Relaxed point defects in Mg3Ge3Ga10P16 (P-43n)

Each is one defect in a periodic cell, named by the atoms that it adds and removes. Nearby atoms may have rearranged, and its site needn't be the most stable one. Unless it was free, the lattice is the bulk crystal's, which may come from another functional.

Ga in place of one Ge atom (Ga41Ge11Mg12P64, charge -1), relaxed in r2SCAN:
128
Lattice="11.0203 11.0203 0 11.0203 0 -11.0203 0 11.0203 -11.0203" pbc="T T T"
P 12.402 12.402 -20.658
P 20.657 20.665 -20.659
P 15.088 15.237 -20.595
P 17.962 17.826 -20.606
Ga 11.025 11.026 -19.323
Ga 13.813 13.782 -19.292
Ga 16.516 16.503 -19.256
Ga 19.28 19.279 -19.285
P 12.307 9.576 -17.962
P 15.237 12.436 -17.957
P 9.727 12.463 -17.958
P 17.825 20.612 -17.971
P 17.911 15.158 -17.898
P 15.149 17.909 -17.912
P 12.454 15.084 -17.832
P 20.608 17.972 -17.818
Ge 11.025 8.258 -16.523
Mg 8.262 11.024 -16.531
Mg 13.767 11.02 -16.535
Ge 11.028 13.779 -16.533
Ga 16.535 13.804 -16.53
Ga 13.807 16.531 -16.535
Ga 19.258 16.522 -16.522
Ga 16.525 19.248 -16.537
P 12.458 6.959 -15.229
P 9.584 15.082 -15.241
P 20.617 15.085 -15.231
P 15.155 15.154 -15.152
P 17.914 17.914 -15.155
P 12.45 17.975 -15.235
P 9.724 9.578 -15.102
P 15.239 9.609 -15.104
P 6.8 12.45 -15.082
P 12.31 12.461 -15.099
P 17.83 12.453 -15.081
P 15.243 20.612 -15.085
Mg 11.043 5.492 -13.763
Ga 8.274 8.26 -13.764
Ga 13.814 8.261 -13.769
Ge 5.505 11.025 -13.759
Ge 16.533 11.019 -13.773
Ga 8.259 13.78 -13.768
Ga 13.777 13.772 -13.778
Ga 19.296 13.772 -13.769
Mg 11.014 16.53 -13.786
Ga 16.538 16.532 -13.811
Ga 13.774 19.29 -13.776
Ga 11.027 11.012 -13.736
P 15.09 6.804 -12.465
P 6.947 9.73 -12.461
P 17.957 9.72 -12.46
P 4.072 12.324 -12.465
P 15.102 12.316 -12.459
P 6.944 15.243 -12.456
P 17.981 15.239 -12.45
P 15.088 17.823 -12.453
P 12.402 9.636 -12.4
P 9.642 12.396 -12.4
P 20.662 12.384 -12.395
P 12.396 20.663 -12.396
P 12.457 4.065 -12.312
P 9.594 6.943 -12.308
P 12.46 15.101 -12.317
P 9.578 17.958 -12.311
Ga 11.034 2.722 -11.044
Ge 8.282 5.51 -11.019
Ga 13.776 5.508 -11.021
Mg 16.505 8.25 -11.042
Mg 5.513 8.268 -11.026
Ga 11.038 8.295 -10.987
Ga 2.722 11.029 -11.019
Ga 8.295 11.027 -11.013
Ga 13.744 11.011 -11.021
Ga 19.315 11.014 -11.027
Ga 11.016 13.741 -11.018
Mg 5.486 13.8 -11.006
Mg 16.537 13.776 -11.024
Ge 8.252 16.533 -11.019
Ge 13.776 16.528 -11.019
Ga 11.016 19.321 -11.016
P 9.586 4.072 -9.729
P 12.468 6.955 -9.724
P 9.572 15.102 -9.729
P 12.467 17.965 -9.725
P 6.957 6.804 -9.594
P 4.081 9.727 -9.579
P 9.638 9.655 -9.646
P 15.096 9.722 -9.57
P 6.93 12.32 -9.583
P 17.963 12.309 -9.576
P 12.399 12.398 -9.645
P 15.089 15.234 -9.589
Ga 8.271 2.758 -8.269
Mg 11.043 5.528 -8.293
Ga 2.76 8.269 -8.26
Ga 8.277 8.264 -8.269
Ga 13.741 8.26 -8.268
Ge 5.512 11.021 -8.26
Ga 11.018 11.021 -8.295
Ge 16.526 11.016 -8.266
Ga 8.254 13.78 -8.266
Ga 13.774 13.773 -8.262
Mg 11.014 16.533 -8.271
Ga 5.516 5.508 -8.231
P 6.813 9.587 -6.96
P 15.241 12.453 -6.951
P 6.892 4.13 -6.885
P 4.134 6.883 -6.887
P 12.311 9.592 -6.925
P 9.721 12.469 -6.946
P 9.599 6.946 -6.809
P 12.447 15.091 -6.807
Ga 5.505 2.794 -5.502
Ga 2.788 5.508 -5.499
Ga 8.236 5.517 -5.513
Ga 5.515 8.238 -5.513
Ge 11.018 8.267 -5.51
Mg 8.264 11.023 -5.516
Mg 13.781 11.019 -5.514
Ge 11.021 13.769 -5.51
P 4.129 4.129 -4.125
P 6.891 6.887 -4.145
P 9.718 9.574 -4.078
P 12.315 12.446 -4.097
Ga 5.496 5.539 -2.785
Ga 8.259 8.259 -2.754
Ga 2.716 2.761 -2.749
Ga 11.019 11.019 -2.729

Mg in place of one Ga atom (Ga39Ge12Mg13P64, charge -1), relaxed in r2SCAN:
128
Lattice="11.0203 11.0203 0 11.0203 0 -11.0203 0 11.0203 -11.0203" pbc="T T T"
P 12.336 12.334 -20.723
P 15.132 15.32 -20.659
P 20.642 20.653 -20.667
P 17.988 17.853 -20.609
Ga 11.003 11.017 -19.347
Mg 13.767 13.771 -19.296
Ga 16.534 16.556 -19.281
Ga 19.288 19.293 -19.286
P 12.304 9.589 -17.966
P 9.734 12.469 -17.954
P 17.828 20.611 -17.964
P 15.314 12.403 -17.931
P 17.9 15.168 -17.914
P 15.148 17.898 -17.894
P 20.607 17.979 -17.822
P 12.4 15.13 -17.74
Mg 13.785 11.043 -16.552
Ge 11.017 8.277 -16.536
Mg 8.266 11.036 -16.533
Ge 11.002 13.807 -16.504
Ga 16.553 13.782 -16.53
Ga 13.78 16.532 -16.502
Ga 19.248 16.53 -16.534
Ga 16.52 19.252 -16.531
P 12.446 6.97 -15.238
P 9.552 15.078 -15.205
P 15.166 15.148 -15.159
P 20.609 15.092 -15.233
P 17.904 17.911 -15.153
P 12.455 17.992 -15.213
P 9.72 9.582 -15.098
P 15.235 9.605 -15.103
P 6.798 12.448 -15.07
P 12.306 12.466 -15.102
P 17.845 12.456 -15.071
P 15.236 20.611 -15.076
Mg 11.029 5.512 -13.778
Ga 8.262 8.264 -13.772
Ga 13.78 8.289 -13.793
Ge 5.501 11.023 -13.756
Ge 16.533 11.025 -13.78
Ga 8.245 13.779 -13.752
Ga 13.778 13.776 -13.789
Ga 19.292 13.771 -13.771
Mg 11.015 16.528 -13.789
Ga 16.53 16.523 -13.81
Ga 13.771 19.288 -13.767
Ga 11.018 11.032 -13.745
P 15.081 6.835 -12.489
P 6.941 9.726 -12.457
P 17.958 9.726 -12.467
P 15.099 12.316 -12.464
P 17.985 15.24 -12.453
P 12.392 9.648 -12.407
P 4.071 12.31 -12.445
P 9.634 12.394 -12.391
P 20.653 12.395 -12.415
P 6.941 15.24 -12.441
P 15.093 17.825 -12.45
P 12.392 20.644 -12.409
P 12.466 4.09 -12.306
P 9.583 6.943 -12.312
P 12.462 15.099 -12.318
P 9.579 17.956 -12.315
Ga 11.018 2.694 -11.033
Ge 8.279 5.503 -11.015
Ge 13.812 5.534 -11.038
Mg 5.505 8.272 -11.012
Ga 11.033 8.295 -11.017
Mg 16.524 8.266 -11.032
Ga 2.692 11.002 -11.022
Ga 8.294 11.02 -11.008
Ga 13.743 11.017 -11.026
Ga 19.315 11.023 -11.026
Ga 11.014 13.744 -11.02
Mg 5.494 13.793 -11.003
Mg 16.533 13.78 -11.03
Ge 8.259 16.536 -11.016
Ge 13.772 16.533 -11.023
Ga 11.017 19.316 -11.016
P 9.59 4.072 -9.729
P 12.473 6.939 -9.732
P 9.572 15.101 -9.725
P 12.467 17.963 -9.719
P 6.964 6.805 -9.595
P 9.645 9.632 -9.647
P 4.085 9.734 -9.569
P 15.098 9.726 -9.574
P 6.935 12.309 -9.573
P 17.958 12.32 -9.575
P 12.394 12.395 -9.644
P 15.086 15.238 -9.592
Ga 8.278 2.755 -8.261
Mg 11.044 5.495 -8.256
Ga 8.286 8.245 -8.257
Ga 2.758 8.281 -8.261
Ga 13.778 8.253 -8.258
Ga 11.014 11.014 -8.297
Ge 16.534 11.016 -8.262
Ga 8.25 13.781 -8.264
Ga 13.773 13.776 -8.266
Mg 11.013 16.535 -8.27
Ga 5.514 5.514 -8.235
Ge 5.533 11.002 -8.227
P 6.836 9.555 -6.959
P 15.237 12.451 -6.952
P 6.887 4.133 -6.89
P 4.129 6.885 -6.887
P 12.313 9.574 -6.94
P 9.724 12.467 -6.944
P 9.603 6.936 -6.803
P 12.446 15.089 -6.803
Ga 5.514 2.786 -5.505
Ga 2.783 5.515 -5.502
Ga 8.235 5.508 -5.504
Ga 5.512 8.236 -5.515
Ge 11.022 8.258 -5.506
Mg 8.258 11.02 -5.518
Mg 13.775 11.015 -5.511
Ge 11.017 13.772 -5.504
P 4.13 4.13 -4.132
P 6.884 6.889 -4.137
P 9.722 9.578 -4.085
P 12.322 12.465 -4.08
Ga 5.508 5.514 -2.788
Ga 8.264 8.262 -2.757
Ga 2.753 2.759 -2.737
Ga 11.023 11.017 -2.725
